Relaxed structures from a DFT study of C on O's site in La2O3 (P-3m1)

They can include metastable forms and reference structures, such as a clean host or a free molecule. Learned potentials proposed many of the starting structures, and made any amorphous part.

A periodic cell (CLa48O71, net moment 2 μB), relaxed in HSE06:
120
Lattice="0 13.5758 0 11.757 -6.7879 0 0 -6.7879 -12.2783" pbc="T T T"
O 11.753 -11.329 -11.407
O 5.872 -7.917 -11.374
O 9.797 -7.93 -11.389
O 11.751 -4.558 -11.409
O 3.952 -4.501 -11.401
O 7.845 -4.529 -11.385
O 1.955 -1.137 -11.391
O 5.879 -1.122 -11.383
O 9.783 -1.145 -11.443
O 3.91 2.27 -11.382
O 7.825 2.266 -11.388
O 1.934 5.667 -11.389
La 2.005 -5.62 -10.764
La 11.731 -2.312 -10.773
La 9.759 1.128 -10.764
La 11.753 -9.067 -10.73
La 7.832 -9.048 -10.725
La 5.887 -5.652 -10.725
La 9.795 -5.673 -10.728
La 3.923 -2.25 -10.729
La 7.836 -2.264 -10.736
La 1.958 1.123 -10.731
La 5.867 1.139 -10.723
La 3.901 4.534 -10.723
O 9.804 -10.171 -9.207
O 3.924 -6.779 -9.205
O 7.848 -6.793 -9.205
O 1.965 -3.378 -9.207
O 5.879 -3.394 -9.208
O 9.794 -3.41 -9.21
O 0.001 0 -9.208
O 3.91 0.005 -9.211
O 7.835 -0.009 -9.211
O 1.954 3.383 -9.21
O 5.879 3.394 -9.208
C 0.001 6.788 -9.208
La 9.801 -7.911 -7.685
La 3.923 -4.524 -7.68
La 7.836 -4.538 -7.687
La 9.753 -1.167 -7.652
La 1.964 -1.115 -7.688
La 5.871 -1.136 -7.691
La 0.006 2.279 -7.686
La 3.926 2.26 -7.691
La 7.858 2.253 -7.693
La 5.892 5.649 -7.693
La 1.999 5.659 -7.652
La 0.028 9.1 -7.643
O 5.88 -5.666 -7.033
O 9.803 -5.652 -7.026
O 3.913 -2.259 -7.031
O 7.807 -2.288 -7.015
O 0.007 -2.23 -7.007
O 1.961 1.142 -7.027
O 5.886 1.128 -7.042
O 9.825 1.121 -7.027
O 0.005 4.541 -7.01
O 3.933 4.522 -7.028
O 7.849 4.518 -7.034
O 1.976 7.932 -6.973
O 5.876 -1.131 -5.251
O 7.847 2.254 -5.258
O 5.887 5.649 -5.252
O 9.794 -7.915 -5.234
O 3.938 -4.517 -5.238
O 7.837 -4.535 -5.238
O 1.964 -1.118 -5.237
O 9.78 -1.142 -5.213
O 0.002 2.27 -5.239
O 3.926 2.26 -5.25
O 1.977 5.656 -5.229
O 0.005 9.073 -5.209
La 5.88 -5.669 -4.586
La 9.8 -5.65 -4.586
La 3.918 -2.257 -4.583
La 7.82 -2.272 -4.57
La 0.005 -2.239 -4.567
La 1.965 1.142 -4.584
La 5.885 1.125 -4.593
La 9.802 1.129 -4.587
La 0.006 4.532 -4.581
La 3.932 4.519 -4.577
La 7.841 4.515 -4.591
La 1.978 7.928 -4.57
O 5.887 -3.384 -3.058
O 9.789 -3.403 -3.06
O 0 0.002 -3.071
O 3.938 -0.002 -3.071
O 7.821 0.001 -3.067
O 1.97 3.402 -3.078
O 5.872 3.384 -3.08
O 9.772 3.385 -3.069
O 0.002 6.786 -3.067
O 3.939 6.793 -3.076
O 7.82 6.783 -3.062
O 1.987 10.19 -3.069
La 7.826 -4.519 -1.561
La 11.753 -4.532 -1.557
La 1.957 -1.129 -1.551
La 9.794 -1.142 -1.554
La 11.753 2.239 -1.571
La 3.939 2.272 -1.568
La 7.841 2.256 -1.555
La 1.959 5.65 -1.552
La 9.781 5.648 -1.568
La 5.879 5.669 -1.551
La 5.874 -1.125 -1.545
La 3.917 9.061 -1.547
O 9.781 -5.656 -0.909
O 3.912 -2.254 -0.88
O 7.833 -2.261 -0.888
O 1.978 1.142 -0.924
O 5.883 1.131 -0.887
O 9.795 1.118 -0.901
O 0 4.518 -0.899
O 3.921 4.535 -0.9
O 7.821 4.517 -0.9
O 11.753 4.503 -0.929
O 1.964 7.915 -0.904
O 5.871 7.927 -0.885

A periodic cell (CLa48O71, charge -1, net moment 1 μB), relaxed in HSE06:
120
Lattice="0 13.5758 0 11.757 -6.7879 0 0 -6.7879 -12.2783" pbc="T T T"
O 5.884 -7.917 -11.382
O 9.805 -7.917 -11.397
O 0.001 -4.508 -11.449
O 3.931 -4.514 -11.388
O 7.836 -4.524 -11.388
O 1.954 -1.129 -11.397
O 5.875 -1.13 -11.382
O 9.778 -1.149 -11.448
O 0.001 2.236 -11.404
O 3.923 2.264 -11.387
O 7.827 2.275 -11.389
O 1.98 5.638 -11.447
La 7.847 -9.049 -10.725
La 1.953 -5.666 -10.739
La 5.874 -5.654 -10.723
La 9.799 -5.655 -10.727
La 0.001 -2.271 -10.739
La 3.911 -2.262 -10.724
La 7.839 -2.26 -10.736
La 1.96 1.133 -10.727
La 5.885 1.135 -10.723
La 9.805 1.122 -10.74
La 0 4.524 -10.742
La 3.92 4.528 -10.736
O 9.791 -10.145 -9.209
O 3.947 -6.789 -9.208
O 7.852 -6.788 -9.209
O 1.968 -3.358 -9.208
O 5.88 -3.394 -9.208
O 9.791 -3.43 -9.209
O 0.001 0 -9.208
O 3.906 -0.001 -9.208
O 7.812 0 -9.209
O 1.968 3.356 -9.208
O 5.879 3.393 -9.208
C 0.001 6.787 -9.208
La 9.799 -7.921 -7.689
La 3.92 -4.528 -7.68
La 7.847 -4.527 -7.692
La 1.96 -1.134 -7.689
La 5.885 -1.135 -7.693
La 9.806 -1.123 -7.678
La 0.001 2.27 -7.678
La 3.912 2.261 -7.692
La 7.839 2.259 -7.681
La 1.954 5.665 -7.677
La 5.874 5.652 -7.693
La 0.001 9.051 -7.674
O 5.884 -5.659 -7.034
O 9.805 -5.659 -7.02
O 3.923 -2.265 -7.029
O 7.828 -2.275 -7.029
O 0.001 -2.237 -7.013
O 1.954 1.128 -7.019
O 5.875 1.129 -7.034
O 9.779 1.149 -6.97
O 0.001 4.508 -6.967
O 3.932 4.512 -7.028
O 7.836 4.523 -7.029
O 1.98 7.937 -6.968
O 5.886 -1.133 -5.252
O 5.874 5.655 -5.252
O 9.789 -7.923 -5.238
O 3.943 -4.52 -5.236
O 7.845 -4.53 -5.248
O 1.97 -1.136 -5.238
O 9.795 -1.125 -5.199
O 0.001 2.255 -5.222
O 3.913 2.257 -5.248
O 7.816 2.268 -5.236
O 1.964 5.662 -5.198
O 0.001 9.06 -5.193
La 5.891 -5.664 -4.587
La 9.8 -5.662 -4.581
La 3.93 -2.263 -4.586
La 7.841 -2.269 -4.587
La 0.001 -2.249 -4.58
La 1.958 1.126 -4.581
La 5.868 1.124 -4.588
La 9.788 1.145 -4.572
La 0.001 4.526 -4.572
La 3.919 4.518 -4.587
La 7.83 4.525 -4.586
La 1.971 7.932 -4.572
O 5.902 -3.394 -3.069
O 9.782 -3.394 -3.07
O 0.001 -0.011 -3.103
O 3.946 -0.007 -3.083
O 7.813 0.007 -3.055
O 1.977 3.393 -3.069
O 5.856 3.393 -3.07
O 9.759 3.394 -3.07
O 3.946 6.794 -3.055
O 7.813 6.782 -3.083
O 2 10.182 -3.069
O 0.001 6.799 -3.036
La 7.84 -4.518 -1.552
La 1.971 -1.145 -1.566
La 5.89 -1.125 -1.551
La 9.801 -1.126 -1.558
La 0.001 2.261 -1.567
La 3.918 2.269 -1.551
La 7.829 2.262 -1.552
La 9.788 5.643 -1.567
La 1.958 5.661 -1.557
La 5.868 5.663 -1.551
La 0.001 9.036 -1.558
La 3.929 9.05 -1.552
O 9.795 -5.663 -0.94
O 3.942 -2.268 -0.902
O 7.845 -2.258 -0.891
O 1.964 1.124 -0.939
O 5.873 1.132 -0.886
O 9.789 1.135 -0.901
O 0.001 4.533 -0.916
O 3.913 4.529 -0.89
O 7.816 4.52 -0.903
O 1.97 7.923 -0.901
O 5.885 7.92 -0.886
O 0 11.303 -0.946

A periodic cell (CLa48O71, charge -2), relaxed in HSE06:
120
Lattice="0 13.5758 0 11.757 -6.7879 0 0 -6.7879 -12.2783" pbc="T T T"
O 0.001 -4.471 -11.472
O 9.747 -1.17 -11.468
O 2.013 5.618 -11.467
O 5.893 -7.922 -11.39
O 9.809 -7.907 -11.405
O 3.936 -4.509 -11.398
O 7.826 -4.525 -11.394
O 1.951 -1.119 -11.404
O 5.867 -1.134 -11.39
O 0.002 2.231 -11.41
O 3.934 2.263 -11.394
O 7.824 2.279 -11.398
La 7.861 -9.055 -10.726
La 1.902 -5.696 -10.73
La 5.861 -5.658 -10.726
La 9.8 -5.641 -10.727
La 0.001 -2.259 -10.739
La 3.9 -2.267 -10.726
La 7.828 -2.265 -10.737
La 1.96 1.147 -10.727
La 5.899 1.13 -10.726
La 9.858 1.092 -10.73
La 3.933 4.523 -10.737
La 0.001 4.584 -10.728
O 9.778 -10.122 -9.211
O 3.976 -6.788 -9.208
O 7.854 -6.788 -9.209
O 9.778 -3.455 -9.207
O 5.88 -3.394 -9.208
O 1.981 -3.335 -9.21
O 0.001 -0.001 -9.209
O 3.905 -0.001 -9.209
O 7.783 0 -9.209
O 1.981 3.333 -9.206
O 5.88 3.394 -9.209
C 0.001 6.788 -9.207
La 9.8 -7.936 -7.689
La 3.932 -4.524 -7.68
La 7.86 -4.521 -7.691
La 1.959 -1.148 -7.689
La 5.899 -1.131 -7.691
La 9.858 -1.092 -7.687
La 0.001 2.258 -7.678
La 3.899 2.267 -7.691
La 7.827 2.264 -7.68
La 1.901 5.696 -7.687
La 5.86 5.657 -7.691
La 0.001 8.991 -7.688
O 5.893 -5.655 -7.026
O 9.809 -5.67 -7.012
O 3.934 -2.264 -7.023
O 7.824 -2.28 -7.018
O 0.001 -2.232 -7.006
O 1.951 1.118 -7.012
O 5.867 1.133 -7.026
O 3.935 4.508 -7.018
O 7.825 4.525 -7.023
O 9.746 1.169 -6.949
O 0.001 4.47 -6.944
O 2.013 7.957 -6.949
O 9.782 -7.934 -5.236
O 3.959 -4.514 -5.223
O 7.857 -4.532 -5.243
O 1.977 -1.146 -5.236
O 5.893 -1.127 -5.244
O 9.809 -1.114 -5.179
O 0.001 2.241 -5.212
O 3.902 2.256 -5.243
O 7.8 2.274 -5.223
O 1.95 5.673 -5.179
O 5.866 5.661 -5.244
O 0.001 9.046 -5.18
La 5.901 -5.659 -4.583
La 9.806 -5.675 -4.576
La 0.001 -2.255 -4.591
La 3.939 -2.261 -4.584
La 7.852 -2.269 -4.596
La 1.953 1.113 -4.576
La 5.858 1.129 -4.583
La 9.781 1.154 -4.565
La 0.001 4.515 -4.566
La 3.907 4.519 -4.596
La 7.82 4.527 -4.584
La 1.978 7.942 -4.565
O 5.918 -3.394 -3.069
O 9.79 -3.395 -3.069
O 0.001 -0.024 -3.132
O 3.946 -0.013 -3.09
O 1.97 3.393 -3.069
O 5.841 3.394 -3.069
O 9.75 3.394 -3.07
O 7.813 6.775 -3.09
O 2.009 10.182 -3.069
O 7.813 0.012 -3.048
O 0.002 6.811 -3.006
O 3.946 6.8 -3.048
La 1.979 -1.155 -1.573
La 5.902 -1.13 -1.555
La 9.807 -1.114 -1.562
La 0.002 2.272 -1.573
La 7.82 2.26 -1.554
La 9.781 5.633 -1.573
La 1.953 5.674 -1.562
La 5.858 5.658 -1.555
La 3.939 9.048 -1.554
La 7.853 -4.52 -1.542
La 3.907 2.268 -1.542
La 0.002 9.042 -1.547
O 9.81 -5.674 -0.959
O 1.95 1.114 -0.959
O 0.001 11.316 -0.958
O 3.959 -2.275 -0.915
O 7.857 -2.257 -0.896
O 5.866 1.126 -0.894
O 9.782 1.146 -0.902
O 0.001 4.546 -0.926
O 3.903 4.531 -0.896
O 7.801 4.513 -0.916
O 1.978 7.933 -0.902
O 5.894 7.914 -0.894

A periodic cell (CLa48O71, net moment 2 μB), relaxed in DD-r2SCAN (22.5% exact exchange):
120
Lattice="0 13.59 0 11.7693 -6.795 0 0 -6.795 -12.2225" pbc="T T T"
O 11.767 -4.578 -11.36
O -0.001 -4.516 -11.397
O 9.82 -1.127 -11.352
O 5.877 -7.919 -11.318
O 9.804 -7.934 -11.34
O 3.943 -4.508 -11.341
O 7.854 -4.525 -11.324
O 1.963 -1.137 -11.341
O 5.89 -1.122 -11.32
O 3.915 2.274 -11.322
O 7.837 2.278 -11.334
O 1.938 5.675 -11.337
La 7.838 -9.051 -10.672
La 11.768 -9.064 -10.69
La 5.892 -5.652 -10.67
La 9.805 -5.676 -10.677
La 1.988 -5.618 -10.719
La 3.93 -2.252 -10.674
La 7.857 -2.254 -10.672
La 11.762 -2.33 -10.716
La 1.963 1.121 -10.677
La 5.877 1.144 -10.668
La 9.786 1.163 -10.713
La 3.906 4.545 -10.669
O 9.819 -10.18 -9.171
O 3.917 -6.792 -9.167
O 7.854 -6.798 -9.166
O 1.955 -3.381 -9.172
O 5.884 -3.398 -9.167
O 9.814 -3.415 -9.161
O 0 0 -9.167
O 3.915 0.002 -9.168
O 7.852 -0.004 -9.167
O 1.95 3.384 -9.162
O 5.885 3.397 -9.167
C -0.001 6.794 -9.167
La 9.806 -7.917 -7.656
La 3.912 -4.542 -7.661
La 7.838 -4.544 -7.66
La 1.964 -1.12 -7.657
La 5.877 -1.144 -7.664
La 7.862 2.249 -7.664
La 3.931 2.255 -7.661
La 5.892 5.65 -7.665
La 9.781 -1.178 -7.615
La 0.001 2.268 -7.643
La 1.982 5.631 -7.62
La 0.007 9.124 -7.617
O 5.878 -5.674 -7.013
O 9.806 -5.659 -6.992
O 3.915 -2.271 -7.01
O 7.826 -2.288 -6.992
O 0.001 -2.218 -6.974
O 1.965 1.138 -6.993
O 5.891 1.123 -7.016
O 9.831 1.119 -6.996
O 3.932 4.516 -7
O 7.854 4.52 -7.011
O 1.948 7.921 -6.981
O 0 4.515 -6.936
O 9.799 -7.924 -5.205
O 3.925 -4.535 -5.227
O 7.836 -4.54 -5.214
O 1.969 -1.125 -5.206
O 5.88 -1.139 -5.228
O 9.79 -1.144 -5.187
O 0 2.254 -5.189
O 3.934 2.259 -5.218
O 7.851 2.255 -5.232
O 1.977 5.655 -5.196
O 5.889 5.653 -5.229
O 0.001 9.086 -5.175
La 5.876 -5.677 -4.566
La 9.799 -5.661 -4.554
La 3.921 -2.272 -4.562
La 1.972 1.136 -4.553
La 5.893 1.12 -4.567
La 9.808 1.131 -4.56
La 3.937 4.521 -4.551
La 7.847 4.519 -4.564
La 1.966 7.929 -4.556
La 7.827 -2.277 -4.547
La 0.001 -2.239 -4.535
La 0.002 4.528 -4.54
O 5.879 -3.396 -3.053
O 9.786 -3.402 -3.052
O 3.944 -0.003 -3.054
O 7.825 0.002 -3.057
O 1.983 3.401 -3.059
O 5.889 3.395 -3.058
O 9.774 3.394 -3.056
O 0.001 6.804 -3.062
O 3.943 6.798 -3.061
O 1.994 10.195 -3.056
O 11.768 -6.805 -3.049
O 7.825 6.791 -3.05
La 7.832 -4.522 -1.56
La 11.767 -4.529 -1.571
La 1.96 -1.132 -1.551
La 9.797 -1.137 -1.557
La 3.941 2.276 -1.564
La 1.97 5.66 -1.557
La 9.803 5.66 -1.555
La -0.001 9.033 -1.576
La 5.876 -1.121 -1.544
La 7.848 2.27 -1.549
La 5.892 5.676 -1.545
La 3.921 9.07 -1.546
O 9.792 -5.656 -0.915
O 3.918 -2.256 -0.878
O 7.835 -2.26 -0.893
O 1.979 1.143 -0.924
O 5.889 1.137 -0.883
O 9.8 1.124 -0.905
O -0.001 4.54 -0.922
O 3.933 4.539 -0.897
O 7.844 4.534 -0.884
O 1.97 7.923 -0.906
O 5.879 7.935 -0.882
O -0.001 11.298 -0.937

A periodic cell (CLa48O71, charge -1, net moment 1 μB), relaxed in DD-r2SCAN (22.5% exact exchange):
120
Lattice="0 13.59 0 11.7693 -6.795 0 0 -6.795 -12.2225" pbc="T T T"
O 0 -4.512 -11.4
O 9.788 -1.15 -11.399
O 0 2.236 -11.351
O 1.981 5.645 -11.398
O 5.888 -7.924 -11.324
O 9.814 -7.926 -11.341
O 3.936 -4.517 -11.333
O 7.845 -4.528 -11.33
O 1.955 -1.131 -11.341
O 5.881 -1.129 -11.324
O 3.924 2.267 -11.33
O 7.832 2.278 -11.333
La 7.853 -9.058 -10.67
La 1.955 -5.671 -10.689
La 5.881 -5.658 -10.668
La 9.809 -5.662 -10.675
La 0 -2.276 -10.686
La 3.917 -2.263 -10.67
La 7.849 -2.261 -10.682
La 1.96 1.133 -10.675
La 5.888 1.137 -10.668
La 9.813 1.125 -10.69
La 0 4.528 -10.694
La 3.92 4.534 -10.681
O 9.804 -10.162 -9.166
O 3.942 -6.795 -9.166
O 7.859 -6.795 -9.167
O 1.965 -3.367 -9.166
O 5.885 -3.397 -9.167
O 9.804 -3.427 -9.167
O 0 0 -9.167
O 3.91 0 -9.167
O 7.827 0 -9.167
O 1.966 3.367 -9.167
O 5.885 3.398 -9.167
C 0 6.795 -9.167
La 9.809 -7.928 -7.659
La 3.92 -4.534 -7.652
La 7.853 -4.531 -7.663
La 1.96 -1.133 -7.659
La 5.889 -1.137 -7.665
La 3.917 2.263 -7.663
La 7.85 2.261 -7.652
La 5.881 5.658 -7.665
La 9.814 -1.124 -7.645
La 0 2.276 -7.647
La 1.956 5.671 -7.644
La 0 9.062 -7.64
O 5.888 -5.665 -7.009
O 9.814 -5.663 -6.992
O 3.924 -2.267 -7.003
O 7.833 -2.278 -7.001
O 0 -2.236 -6.982
O 1.955 1.132 -6.992
O 5.882 1.13 -7.009
O 3.937 4.517 -7
O 7.845 4.528 -7.003
O 9.788 1.151 -6.936
O 0 4.512 -6.934
O 1.982 7.946 -6.935
O 9.798 -7.93 -5.208
O 3.946 -4.524 -5.208
O 7.851 -4.535 -5.221
O 1.972 -1.135 -5.208
O 5.889 -1.134 -5.226
O 9.803 -1.127 -5.168
O 0 2.257 -5.192
O 3.918 2.26 -5.221
O 7.824 2.271 -5.208
O 1.967 5.667 -5.167
O 5.88 5.661 -5.226
O 0 9.071 -5.16
La 5.894 -5.669 -4.562
La 9.808 -5.666 -4.554
La 0 -2.251 -4.551
La 3.933 -2.266 -4.56
La 7.846 -2.271 -4.56
La 1.961 1.129 -4.554
La 5.875 1.126 -4.563
La 3.924 4.523 -4.56
La 7.837 4.529 -4.56
La 9.797 1.145 -4.543
La 0 4.532 -4.542
La 1.972 7.94 -4.543
O 5.905 -3.397 -3.055
O 9.789 -3.397 -3.056
O 0 -0.009 -3.085
O 3.95 -0.005 -3.067
O 1.981 3.397 -3.055
O 5.864 3.397 -3.056
O 9.769 3.398 -3.056
O 7.819 6.79 -3.068
O 2 10.193 -3.055
O 7.819 0.005 -3.044
O 0 6.804 -3.026
O 3.95 6.8 -3.043
La 7.846 -4.523 -1.551
La 1.972 -1.145 -1.568
La 9.808 -1.129 -1.557
La 0 2.263 -1.569
La 3.923 2.272 -1.551
La 7.837 2.266 -1.551
La 1.961 5.666 -1.557
La 9.797 5.65 -1.568
La 0 9.046 -1.56
La 3.932 9.061 -1.55
La 5.894 -1.125 -1.548
La 5.875 5.67 -1.548
O 0 11.314 -0.951
O 9.803 -5.667 -0.944
O 3.946 -2.271 -0.903
O 7.851 -2.259 -0.89
O 1.966 1.127 -0.943
O 5.88 1.134 -0.885
O 9.798 1.135 -0.903
O 0 4.538 -0.919
O 3.918 4.535 -0.89
O 7.823 4.524 -0.903
O 1.971 7.93 -0.903
O 5.889 7.929 -0.885

A periodic cell (CLa48O71, charge -2), relaxed in DD-r2SCAN (22.5% exact exchange):
120
Lattice="0 13.59 0 11.7693 -6.795 0 0 -6.795 -12.2225" pbc="T T T"
O 0 -4.473 -11.424
O 9.755 -1.17 -11.419
O 0 2.232 -11.357
O 2.015 5.625 -11.419
O 5.896 -7.928 -11.332
O 9.817 -7.916 -11.348
O 3.941 -4.512 -11.342
O 7.835 -4.529 -11.337
O 1.952 -1.121 -11.348
O 5.874 -1.133 -11.332
O 3.934 2.266 -11.337
O 7.829 2.283 -11.342
La 7.864 -9.064 -10.672
La 1.904 -5.699 -10.68
La 5.868 -5.661 -10.671
La 9.811 -5.648 -10.675
La 0 -2.264 -10.686
La 3.905 -2.269 -10.672
La 7.839 -2.264 -10.682
La 1.959 1.147 -10.675
La 5.902 1.134 -10.671
La 9.865 1.096 -10.68
La 3.93 4.531 -10.682
La 0 4.588 -10.679
O 9.792 -10.142 -9.168
O 3.967 -6.794 -9.167
O 7.86 -6.794 -9.167
O 5.885 -3.397 -9.167
O 9.793 -3.447 -9.166
O 1.977 -3.347 -9.167
O 0 0.001 -9.167
O 3.91 0.001 -9.167
O 7.802 0.001 -9.167
O 1.977 3.348 -9.166
O 5.885 3.398 -9.167
C 0 6.796 -9.166
La 9.811 -7.941 -7.658
La 3.93 -4.53 -7.652
La 7.864 -4.525 -7.661
La 1.959 -1.146 -7.658
La 5.902 -1.133 -7.662
La 9.865 -1.094 -7.653
La 3.905 2.27 -7.661
La 7.839 2.266 -7.652
La 1.904 5.701 -7.653
La 5.868 5.662 -7.662
La 0 9.003 -7.654
La 0 2.266 -7.647
O 5.896 -5.66 -7.001
O 9.817 -5.673 -6.985
O 3.935 -2.265 -6.997
O 7.829 -2.282 -6.991
O 0 -2.231 -6.977
O 1.952 1.122 -6.985
O 5.874 1.134 -7.001
O 3.941 4.513 -6.991
O 7.835 4.53 -6.997
O 9.755 1.171 -6.914
O 0 4.474 -6.909
O 2.015 7.966 -6.914
O 9.791 -7.939 -5.206
O 3.962 -4.517 -5.194
O 7.862 -4.536 -5.216
O 1.979 -1.145 -5.206
O 5.896 -1.128 -5.218
O 0 2.244 -5.179
O 3.908 2.259 -5.216
O 7.808 2.278 -5.194
O 5.873 5.667 -5.218
O 9.817 -1.117 -5.149
O 1.953 5.678 -5.149
O 0 9.058 -5.149
La 5.904 -5.664 -4.558
La 0 -2.257 -4.562
La 3.942 -2.263 -4.558
La 7.858 -2.27 -4.569
La 5.865 1.131 -4.558
La 3.912 4.525 -4.569
La 7.828 4.532 -4.558
La 9.813 -5.677 -4.549
La 1.956 1.118 -4.549
La 9.791 1.155 -4.536
La 0 4.523 -4.536
La 1.979 7.949 -4.536
O 5.921 -3.397 -3.055
O 9.793 -3.397 -3.055
O 0 -0.021 -3.111
O 3.951 -0.009 -3.073
O 1.977 3.398 -3.055
O 5.849 3.398 -3.055
O 9.763 3.398 -3.055
O 7.819 6.786 -3.073
O 2.006 10.193 -3.055
O 7.819 0.01 -3.037
O 0 6.818 -3
O 3.951 6.805 -3.037
La 1.979 -1.153 -1.574
La 5.905 -1.129 -1.553
La 9.814 -1.116 -1.562
La 0 2.273 -1.575
La 7.828 2.264 -1.552
La 9.791 5.642 -1.574
La 1.956 5.679 -1.562
La 5.865 5.666 -1.553
La 3.942 9.059 -1.552
La 7.858 -4.524 -1.542
La 3.912 2.271 -1.542
La 0 9.054 -1.549
O 9.817 -5.677 -0.962
O 1.953 1.118 -0.962
O 0 11.328 -0.962
O 3.962 -2.277 -0.917
O 7.862 -2.257 -0.895
O 5.873 1.129 -0.893
O 9.791 1.146 -0.905
O 3.908 4.537 -0.895
O 7.808 4.518 -0.917
O 0 4.553 -0.932
O 1.979 7.941 -0.905
O 5.896 7.924 -0.893

A periodic cell (CLa48O71, net moment 2 μB), relaxed in r2SCAN:
120
Lattice="0 13.632 0 11.8057 -6.816 0 0 -6.816 -12.2535" pbc="T T T"
O 9.835 -7.957 -11.37
O 0 -4.527 -11.427
O 3.949 -4.526 -11.366
O 7.878 -4.537 -11.351
O 1.97 -1.141 -11.37
O 9.856 -1.127 -11.371
O 0 2.225 -11.389
O 3.928 2.28 -11.351
O 7.858 2.289 -11.364
O 1.947 5.69 -11.368
O 5.896 -7.943 -11.348
O 5.909 -1.126 -11.348
La 7.863 -9.076 -10.698
La 5.91 -5.669 -10.694
La 9.835 -5.692 -10.702
La 1.99 -5.64 -10.739
La 0 -2.275 -10.716
La 3.942 -2.26 -10.698
La 7.882 -2.259 -10.695
La 11.804 -2.338 -10.738
La 1.97 1.124 -10.702
La 5.896 1.147 -10.694
La 9.816 1.173 -10.738
La 3.922 4.558 -10.695
O 9.849 -10.208 -9.196
O 3.932 -6.816 -9.19
O 7.879 -6.817 -9.19
O 1.957 -3.391 -9.196
O 5.903 -3.409 -9.19
O 9.848 -3.426 -9.184
O 0 -0.001 -9.19
O 3.926 0 -9.19
O 7.874 -0.001 -9.19
O 1.956 3.391 -9.184
O 5.903 3.408 -9.19
C 0 6.816 -9.19
La 9.835 -7.942 -7.678
La 3.923 -4.558 -7.685
La 7.863 -4.557 -7.682
La 1.97 -1.125 -7.678
La 5.896 -1.148 -7.686
La 0 2.274 -7.664
La 3.942 2.259 -7.682
La 7.883 2.257 -7.685
La 5.909 5.668 -7.686
La 9.816 -1.177 -7.641
La 1.989 5.641 -7.642
La 0.001 9.153 -7.642
O 5.897 -5.691 -7.032
O 9.835 -5.676 -7.01
O 3.927 -2.28 -7.029
O 7.856 -2.291 -7.014
O 0 -2.226 -6.991
O 1.97 1.14 -7.01
O 5.909 1.126 -7.033
O 9.858 1.125 -7.011
O 0 4.526 -6.953
O 3.947 4.526 -7.016
O 7.878 4.535 -7.029
O 1.949 7.942 -7.009
O 9.829 -7.947 -5.219
O 3.933 -4.552 -5.244
O 7.86 -4.553 -5.229
O 1.975 -1.131 -5.219
O 5.898 -1.144 -5.242
O 9.821 -1.146 -5.205
O 0 2.26 -5.2
O 3.946 2.264 -5.23
O 7.873 2.263 -5.245
O 1.983 5.671 -5.207
O 5.907 5.672 -5.243
O 0 9.115 -5.188
La 5.894 -5.694 -4.576
La 9.828 -5.678 -4.563
La 3.933 -2.281 -4.573
La 7.854 -2.283 -4.558
La 1.978 1.138 -4.563
La 5.911 1.122 -4.576
La 9.837 1.136 -4.569
La 3.95 4.534 -4.559
La 7.872 4.534 -4.573
La 1.969 7.952 -4.569
La 0 -2.246 -4.545
La 0 4.542 -4.55
O 5.896 -3.408 -3.063
O 9.814 -3.409 -3.063
O 0 -0.011 -3.056
O 3.956 -0.003 -3.059
O 7.849 0.002 -3.067
O 1.991 3.408 -3.064
O 5.909 3.407 -3.064
O 9.803 3.407 -3.063
O 0 6.826 -3.071
O 3.956 6.819 -3.068
O 7.849 6.812 -3.059
O 2.002 10.224 -3.063
La 7.855 -4.535 -1.567
La 1.968 -1.137 -1.557
La 5.894 -1.123 -1.55
La 9.827 -1.139 -1.563
La -0.001 2.273 -1.577
La 3.951 2.282 -1.568
La 7.872 2.28 -1.553
La 1.977 5.677 -1.563
La 5.911 5.693 -1.55
La 9.837 5.679 -1.558
La 0 9.061 -1.581
La 3.933 9.097 -1.553
O 9.822 -5.672 -0.919
O 3.932 -2.264 -0.881
O 7.859 -2.265 -0.897
O 1.984 1.145 -0.921
O 5.907 1.143 -0.884
O 9.83 1.13 -0.908
O 0 4.555 -0.926
O 3.946 4.552 -0.897
O 7.872 4.551 -0.882
O 1.976 7.946 -0.908
O 5.898 7.959 -0.884
O 0 11.332 -0.938
